Relaxed structures from a DFT study of one Cl2 molecule in hydrogenated amorphous silicon carbonitride (SiCN:H) with 39% H (modelled as Si36N22C28H54)

They can include metastable forms, forms that only their symmetry keeps from distorting, and reference structures, such as a clean host or a free molecule. Many lattices were held, and may come from another functional. Learned potentials proposed many of the starting structures, and made any amorphous part.

A cell of the film with one added Cl2 (28 C, 2 Cl, 54 H, 22 N and 36 Si atoms), relaxed in r2SCAN+rVV10:
142
Lattice="11.5693 0.2679 -0.4327 0.2692 11.4984 0.0281 -0.4302 0.0328 11.6362" pbc="T T T"
H 5.501 7.864 -0.178
C 7.853 11.089 0.109
Si 8.797 1.006 0.314
H 8.266 3.419 0.298
C 5.338 6.915 0.342
N 4.947 3.013 0.395
H 0.379 5.42 0.353
H 0.385 3.498 0.562
H 11.395 8.49 0.714
H 3.539 9.78 0.712
C 0.17 2.453 0.78
C 8.001 2.611 0.998
Si 3.4 3.701 0.95
Si 3.64 6.82 1.102
H 6.117 6.788 1.099
C 0.709 8.872 1.13
H 4.766 10.842 1.067
C 5.033 0.275 1.234
Si 1.747 1.536 1.19
H 11.005 2.746 1.151
Si 0.33 10.701 1.195
C 10.15 0.317 1.555
Si 6.263 3.099 1.561
Si 6.957 11.037 1.81
N 1.767 11.446 1.843
H 10.686 1.217 1.891
H 8.564 2.852 1.919
H 6.415 4.53 1.946
C 3.343 5.218 1.969
C 2.89 2.425 2.271
H 4.033 8.941 2.323
H 11.543 6.871 2.395
C 3.437 8.04 2.511
Si 4.293 1.259 2.604
H 4.258 5.07 2.571
Si 1.622 8.453 2.716
N 6.249 9.787 2.845
N 7.767 0.364 2.963
N 5.701 2.221 2.978
H 6.845 9.001 3.113
Si 9.666 11.27 3.225
H 9.624 9.781 3.291
Si 2.092 5.48 3.43
C 0.881 6.889 3.37
Si 2.095 11.332 3.523
H 5.598 6.752 3.671
N 1.429 9.78 3.825
Si 2.068 2.654 3.905
N 1.117 4.101 3.89
C 3.898 11.581 3.938
Si 6.852 1.425 3.994
N 1.02 1.26 4.141
Si 4.267 7.318 4.055
Si 5.318 10.372 4.247
H 7.279 3.594 4.287
H 0.589 7.012 4.423
N 7.703 2.743 4.657
H 10.738 5.704 4.656
N 3.306 5.911 4.657
H 1.131 9.504 4.748
N 10.517 11.718 4.796
Si 11.352 1.573 4.901
N 10.473 3.072 4.899
H 5.421 4.414 4.972
C 5.888 0.366 5.167
Si -0.048 4.2 5.22
C 4.723 8.796 5.183
H 9.526 8.633 5.269
C 3.208 2.767 5.442
H 8.478 5.542 5.392
Si 4.143 1.057 5.468
Si 4.039 4.528 5.505
Si 8.935 3.132 5.78
H 3.848 9.098 5.777
H 5.49 8.459 5.898
H 8.326 9.753 5.934
H 6.493 0.209 6.068
C 9.318 9.314 6.101
H 1.516 10.13 6.239
Si 10.64 10.625 6.239
C 8.619 4.903 6.271
H 0.779 8.509 6.335
N 0.915 4.193 6.658
N 0.714 1.439 6.802
H 1.46 5.047 6.789
C 0.777 9.517 6.776
Si 1.884 2.768 6.869
H 7.701 4.956 6.87
H 9.428 5.332 6.871
N 3.796 0.287 6.961
H 9.276 8.717 7.018
H 4.5 10.863 7.028
N 8.539 2.153 7.215
N 4.048 4.939 7.182
H 7.618 2.567 7.423
H 4.194 5.912 7.434
C 10.612 11.505 7.923
H 7.161 11.023 7.963
H 5.496 2.933 8.051
H 2.873 8.651 8.327
Si 0.31 0.843 8.36
Si 8.795 0.935 8.428
Si 4.288 3.745 8.409
Si 1.652 9.509 8.424
Si 3.277 0.784 8.508
C 2.793 2.619 8.486
H 1.291 6.016 8.657
N 7.739 11.342 8.736
H 11.298 6.836 8.809
H 0.001 4.831 8.898
C 2.033 11.27 8.904
H 9.267 8.608 9.193
H 5.56 1.115 9.332
C 0.445 5.746 9.303
N 0.167 2.176 9.538
Si 10.887 10.36 9.452
H 4.561 4.444 9.679
N 0.606 8.896 9.696
C 4.652 0.705 9.782
Cl 9.067 5.433 9.778
H 6.635 9.284 9.849
C 9.387 9.366 9.983
H 5.147 11.143 10.007
Si 1.769 2.694 10.062
H 8.492 2.651 10.103
Si 7.757 10.234 10.113
C 8.976 1.667 10.19
Si 10.776 1.843 10.453
Cl 7.311 5.964 10.571
H 3.564 9.465 10.661
Si 1.891 11.27 10.734
H 9.642 8.806 10.889
Si 1.087 5.545 11.023
N 2.002 4.071 11.126
C 0.028 11.297 11.1
H 4.972 6.127 11.248
C 2.296 1.38 11.267
Si 1.354 8.529 11.257
C 2.742 9.735 11.333
H 6.597 11.677 11.273
Si 4.134 1.397 11.445
N 1.999 6.942 11.467

A cell of the film with one added Cl2 (28 C, 2 Cl, 54 H, 22 N and 36 Si atoms), relaxed in r2SCAN+rVV10:
142
Lattice="11.5693 0.2679 -0.4327 0.2692 11.4984 0.0281 -0.4302 0.0328 11.6362" pbc="T T T"
C 7.868 11.124 0.104
Si 8.815 1.03 0.309
H 8.27 3.447 0.282
C 5.371 6.905 0.299
N 4.958 3.014 0.39
H 0.458 5.388 0.549
H 0.4 3.488 0.566
H 11.417 8.481 0.718
H 3.563 9.761 0.691
C 0.186 2.442 0.775
Si 3.41 3.7 0.938
C 8.016 2.639 0.989
H 11.02 2.732 1.145
Si 3.678 6.809 1.064
H 6.151 6.842 1.066
C 0.731 8.864 1.125
H 4.776 10.847 1.069
C 5.045 0.282 1.225
Si 1.764 1.528 1.182
Si 0.347 10.695 1.189
C 10.167 0.322 1.548
Si 6.273 3.113 1.554
Si 6.974 11.054 1.801
N 1.787 11.437 1.835
H 10.711 1.212 1.893
H 8.581 2.89 1.905
H 6.419 4.544 1.938
C 3.362 5.218 1.954
C 2.904 2.424 2.261
H 4.072 8.928 2.305
H 11.573 6.875 2.419
H 4.283 5.068 2.546
C 3.475 8.025 2.487
Si 4.312 1.268 2.595
Si 1.662 8.447 2.703
N 6.276 9.801 2.839
N 7.781 0.385 2.953
N 5.715 2.238 2.974
H 6.874 9.017 3.103
Si 9.674 11.275 3.215
H 9.618 9.786 3.276
Si 2.123 5.475 3.42
C 0.921 6.891 3.378
Si 2.126 11.326 3.513
H 5.636 6.742 3.668
N 1.473 9.771 3.818
Si 2.087 2.65 3.895
N 1.144 4.101 3.885
C 3.925 11.588 3.929
Si 6.87 1.444 3.991
Si 4.308 7.317 4.041
N 1.047 1.25 4.131
H 7.35 3.616 4.237
Si 5.345 10.38 4.242
H 0.646 7.025 4.434
N 7.725 2.762 4.649
H 10.765 5.707 4.629
N 3.345 5.899 4.655
H 1.196 9.486 4.745
N 10.529 11.713 4.782
Si 11.37 1.561 4.878
N 10.502 3.062 4.857
C 5.91 0.383 5.166
Si -0.032 4.198 5.2
H 5.477 4.408 5.173
C 4.747 8.8 5.169
H 9.51 8.642 5.26
C 3.216 2.774 5.44
H 8.625 5.571 5.415
Si 4.161 1.062 5.463
Si 4.047 4.537 5.536
Si 8.977 3.133 5.759
H 3.862 9.098 5.75
H 5.5 8.459 5.897
H 8.32 9.776 5.916
H 6.512 0.229 6.069
C 9.305 9.326 6.091
H 1.509 10.131 6.232
Si 10.639 10.623 6.231
C 8.724 4.894 6.271
H 0.772 8.508 6.316
N 0.902 4.187 6.666
N 0.717 1.431 6.788
H 7.793 4.954 6.839
C 0.773 9.512 6.766
N 3.8 0.284 6.948
Si 1.878 2.76 6.859
H 1.379 5.066 6.855
H 9.526 5.272 6.914
H 9.244 8.726 7.006
H 4.502 10.858 7.013
N 8.565 2.151 7.189
N 4.029 5.004 7.244
H 7.646 2.574 7.386
H 3.434 5.79 7.499
H 5.436 2.984 7.834
H 7.199 11.016 7.948
C 10.621 11.504 7.916
Cl 6.01 6.101 8.132
Si 0.319 0.835 8.349
H 2.865 8.628 8.311
Si 8.811 0.948 8.417
Si 4.265 3.707 8.412
Si 1.651 9.496 8.413
Si 3.279 0.774 8.496
C 2.774 2.605 8.473
H 11.307 5.018 8.71
H 0.779 6.126 8.712
N 7.746 11.371 8.729
C 2.042 11.257 8.893
Cl 7.732 6.689 9.144
H 10.871 6.678 9.183
H 9.268 8.669 9.179
H 5.561 1.155 9.305
Si 10.899 10.366 9.448
N 0.176 2.163 9.529
C 0.134 5.709 9.493
H 4.597 4.251 9.735
N 0.605 8.887 9.686
C 4.664 0.728 9.762
H 6.627 9.341 9.856
C 9.393 9.404 9.988
H 5.187 11.171 9.975
Si 1.767 2.687 10.057
H 8.53 2.682 10.092
Si 7.761 10.268 10.111
C 8.993 1.686 10.18
Si 10.792 1.835 10.447
H 3.575 9.454 10.636
Si 1.907 11.262 10.725
H 9.641 8.825 10.884
N 1.999 4.069 11.114
Si 1.05 5.531 11.094
C 0.048 11.294 11.095
H 6.344 0.216 11.244
H 5.095 6.117 11.224
Si 1.365 8.518 11.241
C 2.31 1.376 11.257
C 2.757 9.723 11.314
Si 4.147 1.401 11.434
N 2.004 6.928 11.444
H 5.081 7.877 11.39

A cell of the film with one added Cl2 (28 C, 2 Cl, 54 H, 22 N and 36 Si atoms), relaxed in r2SCAN+rVV10:
142
Lattice="11.2505 -0.0813 -0.3651 -0.0861 11.3931 0.3412 -0.3669 0.3356 11.7494" pbc="T T T"
Si 6.982 0.387 -0.066
H 9.191 2.808 0.039
C 9.452 3.873 0.043
Si 10.95 8.025 0.121
H 3.4 0.546 0.23
H 5.926 1.357 0.343
H 0.154 5.872 0.296
Si 3.992 6.307 0.328
Si 2.508 8.664 0.346
Si 5.41 8.984 0.367
H 9.24 9.583 0.437
N 9.453 8.625 0.687
Si 8.135 7.497 0.928
N 0.977 9.257 0.86
Cl 0.96 3.062 0.972
N 2.601 7.084 1.021
H 9.596 4.204 1.072
N -0.033 6.468 1.103
N 3.899 9.406 1.161
H 6.008 5.153 1.291
Cl 2.842 2.785 1.583
C 6.596 8.337 1.641
C 5.153 5.694 1.713
H 8.821 11.15 1.682
C 7.744 11.295 1.84
H 9.645 6.204 2.037
Si 1.338 6.682 2.137
H 7.749 0.761 2.178
H 4.559 4.963 2.28
N 8.712 6.551 2.278
Si 0.913 9.547 2.551
Si 5.725 7.092 2.845
H 9.311 9.332 2.791
Si 7.09 9.787 2.762
H -0.085 10.609 2.78
Si 3.928 9.315 2.935
H 11.005 4.565 3.008
N 0.54 7.954 3.111
H 1.826 1.146 3.34
N 2.12 5.685 3.272
H 4.361 2.871 3.401
N 2.391 9.94 3.383
H 5.273 11.357 3.379
H 9.693 1.026 3.549
H 9.381 4.179 3.568
H 1.824 4.774 3.616
N 4.204 7.671 3.588
C 8.624 9.205 3.647
C 5.423 10.281 3.561
C 10.442 4.169 3.855
Si 8.576 7.338 3.851
H 10.729 3.123 3.986
N 6.893 6.968 4.151
C 1.818 0.888 4.401
Si 3.065 6.606 4.428
C 9.348 0.621 4.506
C 4.512 2.659 4.465
H 8.287 0.88 4.625
H 5.37 1.979 4.558
H 6.096 4.863 4.589
H 5.452 10.151 4.653
H 0.845 1.212 4.791
Si 0.318 7.97 4.823
Si 9.523 10.16 4.942
Si 1.793 10.482 4.935
H 6.508 6.934 5.09
C 10.018 6.957 5.111
H 9.893 1.135 5.308
Si 3.003 1.964 5.293
C 0.083 9.798 5.322
Si 5 4.249 5.35
Si 10.522 5.177 5.423
N 1.911 7.483 5.395
N 1.949 3.301 5.49
N 3.677 5.408 5.549
H 1.012 2.973 5.708
H 8.288 4.513 6.13
Si 2.334 4.639 6.465
C 9.287 4.461 6.589
H 7.906 9.258 6.559
C 8.987 9.475 6.609
C 2.431 9.992 6.614
N 0.764 5.263 6.699
H 5.022 10.732 6.706
H 6.416 2.945 6.795
H 9.513 3.4 6.779
Si 9.893 7.827 6.839
N 3.535 1.365 6.872
C 5.593 3.645 7.024
Si 2.119 8.099 6.989
H 6.787 6.027 7.06
Si 0.625 9.994 7.142
Si 3.725 11.009 7.398
H 0.685 5.943 7.461
H 8.917 0.569 7.559
H 4.266 7.488 7.627
C 0.427 8.229 7.804
Si 4.213 2.691 7.856
H 6.407 8.384 7.953
C 3.027 4.158 8.125
Si 6.357 5.002 8.067
Si 9.306 10.558 8.091
N 9.023 7.024 8.153
C 3.325 7.441 8.197
Si 9.251 5.282 8.254
H 6.405 11.185 8.449
H 2.139 3.822 8.687
C -0.072 10.682 8.736
N 6.053 8.592 8.887
H 10.539 4.995 8.965
N 3.824 10.45 9.036
H 6.026 1.791 9.062
H 7.986 3.429 9.108
C 7.818 4.517 9.124
Si 3.602 5.712 9.053
N 5.339 5.832 9.192
H 0.252 11.639 9.156
C 4.964 1.866 9.325
Si 0.448 8.967 9.519
C 8.428 9.794 9.546
Si 6.616 10.147 9.489
Si 3.503 8.759 9.551
Si 8.859 7.938 9.67
Si 5.927 7.266 10.013
H 4.909 2.555 10.18
N 10.527 8.142 10.182
Si 4.227 11.614 10.271
N 1.971 8.946 10.364
H 8.95 10.278 10.379
H 2.486 1.71 10.515
H 7.568 1.444 10.787
C 2.991 5.425 10.801
C 2.815 0.743 10.921
Si 7.7 5.093 10.892
H 1.894 5.404 10.851
C 7.629 7.001 10.893
H 3.326 4.395 10.992
C 4.518 7.956 10.989
C 5.715 10.728 11.072
H 10.011 4.335 11.22
H 1.885 11.45 11.18
H 6.455 4.581 11.524

A cell of the film with one added Cl2 (28 C, 2 Cl, 54 H, 22 N and 36 Si atoms), relaxed in r2SCAN+rVV10:
142
Lattice="11.2505 -0.0813 -0.3651 -0.0861 11.3931 0.3412 -0.3669 0.3356 11.7494" pbc="T T T"
Si 7.041 0.354 -0.101
H 9.059 2.808 0.103
C 9.321 3.873 0.098
Si 10.941 8.008 0.123
H 3.622 0.736 0.153
H 6.028 1.383 0.259
H 0.122 5.843 0.3
Si 3.987 6.291 0.336
Si 2.501 8.65 0.348
Si 5.406 8.966 0.364
H 9.237 9.572 0.444
Cl 1.4 1.781 0.738
N 9.443 8.61 0.687
Si 8.123 7.485 0.929
N 0.969 9.24 0.862
N 2.592 7.07 1.022
H 9.376 4.21 1.133
N -0.046 6.448 1.105
N 3.895 9.395 1.158
H 6.005 5.145 1.289
C 6.585 8.323 1.646
C 5.149 5.679 1.718
H 8.832 11.14 1.717
C 7.749 11.279 1.839
H 9.635 6.2 2.04
Cl 0.426 2.815 2.148
Si 1.325 6.665 2.135
H 7.729 0.755 2.161
H 4.561 4.936 2.276
N 8.703 6.547 2.285
Si 0.903 9.526 2.554
H 9.304 9.326 2.794
Si 7.082 9.776 2.761
H -0.088 10.593 2.786
Si 5.716 7.075 2.854
Si 3.923 9.288 2.935
H 10.952 4.643 3.075
N 0.518 7.933 3.113
H 2.11 1.03 3.27
N 2.107 5.665 3.269
H 4.126 2.958 3.368
N 2.382 9.889 3.386
H 5.255 11.338 3.369
H 9.703 1.024 3.542
H 9.335 4.194 3.62
H 1.816 4.747 3.595
N 4.193 7.647 3.596
C 5.413 10.265 3.559
C 8.618 9.201 3.651
C 10.396 4.199 3.903
Si 8.567 7.336 3.857
H 10.706 3.163 4.053
N 6.886 6.967 4.159
C 1.9 0.859 4.328
H 5.285 2.031 4.352
C 4.423 2.711 4.396
Si 3.04 6.589 4.434
C 9.359 0.625 4.502
H 0.891 1.242 4.507
H 8.304 0.901 4.63
H 6.045 4.89 4.565
H 5.444 10.141 4.651
Si 0.303 7.966 4.826
Si 9.519 10.163 4.943
Si 1.798 10.461 4.933
H 6.504 6.923 5.099
C 10.003 6.965 5.127
H 9.92 1.13 5.3
Si 2.991 1.952 5.295
Si 4.962 4.251 5.321
C 0.08 9.801 5.324
N 1.888 7.469 5.399
N 1.898 3.251 5.547
Si 10.504 5.194 5.469
N 3.631 5.388 5.56
H 0.985 2.894 5.821
H 8.278 4.505 6.157
Si 2.307 4.609 6.488
C 9.275 4.459 6.619
H 7.898 9.275 6.564
C 8.981 9.484 6.612
C 2.428 9.97 6.615
H 6.414 2.951 6.749
N 0.75 5.259 6.734
H 5.026 10.689 6.696
H 9.513 3.401 6.804
Si 9.877 7.833 6.849
N 3.559 1.341 6.853
C 5.584 3.642 6.983
H 6.772 6.03 7.046
Si 2.101 8.079 6.995
Si 0.622 9.99 7.144
Si 3.731 10.983 7.385
H 0.684 5.941 7.495
H 8.918 0.573 7.574
H 4.239 7.452 7.638
Si 4.232 2.67 7.834
C 0.412 8.227 7.809
H 6.385 8.356 7.934
Si 6.34 4.997 8.044
C 3.028 4.123 8.137
Si 9.308 10.561 8.096
N 9.007 7.024 8.157
C 3.299 7.414 8.209
Si 9.232 5.282 8.279
H 6.407 11.154 8.433
H 2.15 3.769 8.706
C -0.071 10.681 8.741
N 6.049 8.571 8.873
H 6.077 1.761 8.992
H 10.511 4.999 9.004
N 3.829 10.429 9.027
H 7.966 3.427 9.105
C 7.788 4.513 9.117
Si 3.59 5.679 9.068
N 5.323 5.823 9.175
H 0.255 11.636 9.165
C 5.022 1.84 9.281
Si 0.439 8.965 9.524
C 8.432 9.784 9.543
Si 6.624 10.117 9.473
Si 3.491 8.741 9.553
Si 8.85 7.93 9.675
Si 5.915 7.253 10.004
H 4.99 2.527 10.137
N 10.521 8.13 10.184
Si 4.288 11.591 10.235
H 2.538 1.663 10.378
N 1.963 8.948 10.366
H 8.938 10.269 10.384
H 7.669 1.336 10.74
C 2.992 5.384 10.829
C 2.914 0.776 10.907
Si 7.642 5.087 10.884
H 1.895 5.349 10.883
C 7.61 7 10.889
H 3.342 4.36 11.032
C 4.507 7.938 10.986
C 5.737 10.697 11.062
H 2.011 11.455 11.344
H 9.947 4.289 11.399
H 6.357 4.616 11.466

A cell of the film with one added Cl2 (28 C, 2 Cl, 54 H, 22 N and 36 Si atoms), relaxed in r2SCAN+rVV10:
142
Lattice="11.2074 -0.1609 0 -0.1613 11.5685 -0.4409 -0.002 -0.445 11.0987" pbc="T T T"
C 5.504 8.341 -0.21
C 1.098 7.992 -0.061
Si 3.681 2.125 0.004
N 3.296 3.815 0.237
H 0.138 8.474 0.18
N 8.062 6.817 0.268
N 6.513 10.942 0.28
C 5.574 2.352 0.381
Si 4.625 6.838 0.44
Si 7.397 5.213 0.584
N 5.666 5.434 0.736
H 10.045 10.593 0.725
H 6.246 0.284 0.77
N 9.038 10.537 0.847
H 1.662 7.842 0.853
Si 2.83 11.011 0.873
Si 5.771 9.636 1.048
Si 4.825 3.966 1.101
H 8.46 7.304 1.069
H 5.829 1.776 1.28
N 3.154 1.176 1.355
H 0.612 11.241 1.461
N 4.265 10.218 1.701
H 0.351 2.101 1.911
H 3.096 8.091 1.911
C 3.714 7.201 1.997
C 1.399 10.716 2.01
N 7.043 9.085 2.073
H 1.105 9.664 2.106
H 9.148 4.51 2.221
C 8.054 4.582 2.212
H 3.079 6.34 2.23
H 7.661 3.571 2.392
Si 8.545 9.868 2.402
H 0.51 4.645 2.452
H 6.866 8.259 2.641
H 10.426 10.978 2.641
H 9.496 8.763 2.726
C 4.224 3.605 2.801
H 4.394 7.369 2.829
Si 3.466 1.902 2.965
H 3.483 4.377 3.042
H 7.739 5.21 3.053
Si 0.484 2.477 3.345
N 0.65 4.188 3.348
H 5.742 1.22 3.353
Si 4.455 10.708 3.371
H 5.002 3.652 3.564
H 1.473 7.215 3.666
C 4.785 0.946 3.819
Si 1.59 11.373 3.764
H 5.836 7.446 3.9
N 8.471 10.849 3.944
H 9.423 2.143 3.991
C 1.994 1.713 4.133
H 9.755 5.92 4.145
N 10.307 1.7 4.246
H 4.057 6.092 4.191
N 5.818 10.074 4.322
N 2.97 10.488 4.285
Si 10.218 -0.035 4.381
H 7.171 1.898 4.721
C 1.495 6.812 4.688
Si 0.641 5.144 4.79
H 5.236 4.621 4.947
N 0.221 11.131 4.867
Si 5.771 8.459 4.99
Si 7.116 11.071 5.048
C 10.061 5.43 5.08
H 9.409 4.563 5.229
Si 3.274 6.767 5.222
H 0.916 7.517 5.301
H 8.221 8.205 5.357
Si 4.994 1.267 5.637
C 6.851 1.348 5.615
C 4.077 8.372 5.815
Si 2.208 2.546 5.868
H 9.892 6.14 5.892
Si 3.407 10.151 5.918
N 1.521 4.179 5.953
H 7.301 6.843 6.041
C 7.352 7.939 5.975
H 7.37 4.534 6.099
Si 4.938 4.349 6.37
C 4.03 2.644 6.462
H 9.524 1.851 6.592
N 4.677 -0.104 6.74
C 3.752 5.778 6.837
H 0.169 2.161 6.903
C 6.758 4.124 6.916
C 7.281 10.621 6.94
Si 0.74 -0.132 7.018
C 1.126 1.68 7.152
Si 7.245 2.312 7.159
C 2.06 10.407 7.184
H 1.607 9.424 7.347
Si 2.111 5.043 7.365
Si 4.216 7.479 7.431
C 8.975 1.787 7.539
H 10.177 9.68 7.46
H 1.273 6.241 7.621
Si 7.196 8.839 7.601
C 10.34 10.747 7.676
H 7.005 4.715 7.804
Si 5.849 -0.19 8.034
Cl 10.319 4.63 7.996
N 5.689 8.098 8.086
Si 8.827 0.063 8.248
Si 4.451 2.269 8.294
H 9.516 2.357 8.296
C 6.144 1.573 8.486
H 10.781 10.755 8.69
Si 1.583 2.291 8.835
N 2.089 3.973 8.752
N 3.273 8.102 8.802
H 0.697 8.72 8.785
Si 2.95 11.022 8.79
N 4.686 3.844 8.977
C 4.764 10.578 9.003
H 6.898 6.201 9.243
H 5.607 4.058 9.343
H 9.113 8.56 9.284
C 3.122 1.318 9.363
H 7.88 3.989 9.386
Si 4.8 8.772 9.399
C 8.04 8.797 9.368
Cl 9.728 5.743 9.6
H 3.29 6.612 9.678
Si 1.848 8.597 9.707
H 0.465 2.133 9.81
Si 3.324 4.32 9.91
C 8.36 0.419 10.083
Si 6.956 1.822 10.166
Si 7.165 7.321 10.176
H 5.151 -0.372 10.314
N 2.373 10.169 10.301
C 7.857 3.489 10.359
N 3.453 5.905 10.399
H 9.267 0.897 10.496
H 8.92 3.271 10.55
H 0.874 6.563 10.622
Si 8 10.364 10.562

A cell of the film with one added Cl2 (28 C, 2 Cl, 54 H, 22 N and 36 Si atoms), relaxed in r2SCAN+rVV10:
142
Lattice="11.5256 -0.1591 -0.205 -0.1579 11.5632 0.3042 -0.2046 0.3051 11.4798" pbc="T T T"
H 11.442 3.317 0.104
C 0.624 6.88 0.211
H 10.503 8.896 0.239
C 5.941 3.785 0.268
C 5.496 7.558 0.344
Si 0.427 8.757 0.297
Si 5.966 1.934 0.375
H 8.182 1.104 0.498
H 4.964 4.164 0.6
H 1.601 6.617 0.629
Si 10.824 5.595 0.72
H 5.274 6.539 0.699
H 6.703 4.245 0.909
C 11.439 3.839 1.071
N 2.246 2.082 1.541
H 10.627 3.366 1.649
N 5.679 10.335 1.57
N 1.231 9.423 1.713
Si 2.927 9.671 1.697
H 2.552 4.618 1.759
H 9.011 6.181 1.929
Si 5.592 8.614 1.927
N 5.611 1.454 1.979
H 7.846 8.389 2.044
Si 1.524 3.608 2.148
N 10.013 6.227 2.123
H 9.99 9.082 2.153
H 4.945 2.148 2.324
H 3.577 7.352 2.29
H 1.486 6.325 2.641
N 3.336 11.15 2.577
C 3.869 8.338 2.701
N 7.094 8.342 2.734
Si 5.067 11.398 2.74
H 0.018 0.51 2.841
Si 2.475 0.877 2.81
H 7.562 5.374 2.76
H 4.635 4.797 3.047
C 10.456 8.93 3.133
H 6.688 2.753 3.252
Si 0.621 9.742 3.317
H 8.29 0.957 3.367
H 9.04 3.514 3.605
Si 10.273 7.122 3.583
C 0.717 11.611 3.661
H 9.888 9.545 3.824
Si 1.489 5.824 4.034
N 3.331 1.743 4.096
C 1.218 3.934 4.089
C 6.247 2.877 4.239
Si 7.891 5.533 4.203
Si 7.631 0.13 4.412
H 0.707 0.204 4.434
Si 5.244 4.435 4.356
Si 3.113 8.214 4.441
Si 7.606 8.547 4.362
N 1.456 8.779 4.507
C 5.653 11.319 4.464
Si 5.014 1.45 4.62
C 9.033 3.985 4.604
C 8.735 7.112 4.623
N 8.212 10.146 4.843
N 6.321 5.654 4.949
C -0.028 6.423 4.926
N 2.862 6.495 4.851
Si 10.98 4.41 4.956
Si 2.551 2.995 5.153
N 6.215 8.397 5.323
H 9.07 10.162 5.388
Si 7.653 2.94 5.501
C 4.023 4.077 5.677
H 9.073 6.999 5.66
Si 5.417 9.882 5.708
N 7.762 1.159 5.906
Si 0.706 7.934 5.875
C 3.749 9.22 5.893
H 9.97 8.835 6.028
H 2.989 9.994 5.971
Si 6.041 6.89 6.135
H 11.29 3.939 6.32
Si 3.36 5.637 6.315
H 2.354 11.421 6.293
C 4.894 1.404 6.405
C 10.921 8.783 6.546
Si 3.185 0.767 6.94
H 1.012 1.949 6.908
C 2.06 2.273 6.888
H -0.229 9.955 6.946
Si 5.052 3.18 6.958
C 6.879 3.67 7.045
N 4.53 6.728 6.953
Si 6.442 0.696 7.06
H 7.015 4.749 7.1
H 7.121 6.805 7.156
N 1.861 7.784 7.23
Cl 9.563 1.669 7.279
Si 3.577 8.131 7.381
C 6.069 10.448 7.353
H 10.707 8.323 7.52
N 2.339 5.049 7.6
H 6.956 9.861 7.627
H 7.29 3.253 7.965
H 1.351 7.665 8.103
H 1.889 5.732 8.194
Si 2.565 3.47 8.305
N 4.268 3.098 8.501
N 6.388 1.292 8.695
Cl 10.875 2.537 8.731
Si 4.892 10.294 8.789
N 4.127 8.724 8.924
C 3.46 11.568 8.872
H 8.967 10.765 9.143
Si 4.665 1.54 9.164
H 0.922 8.969 9.411
H -0.18 10.317 9.646
H 9.765 0.541 9.82
Si 7.262 0.432 9.932
H 9.672 5.288 9.984
C 0.702 9.816 10.066
C 8.826 11.345 10.061
C 2.146 3.527 10.179
Si 2.184 10.952 10.223
C 5.951 10.548 10.299
H 1.098 3.782 10.378
H 2.725 4.426 10.461
H 8.887 6.743 10.624
H 0.476 6.901 10.627
H 2.886 7.274 10.646
Si 3.873 8.381 10.646
N 1.657 0.738 10.739
H 5.894 4.425 10.717
H 6.416 9.637 10.675
H 0.644 0.806 10.754
C 9.284 5.756 10.896
H 8.95 10.649 10.903
C 4.385 1.394 10.97
H 8.444 5.139 11.235
N 7.217 1.484 11.307
Si 2.571 2.056 11.334
H 6.261 7.776 11.319
C 3.251 9.982 11.399
Si 4.724 11.082 11.546
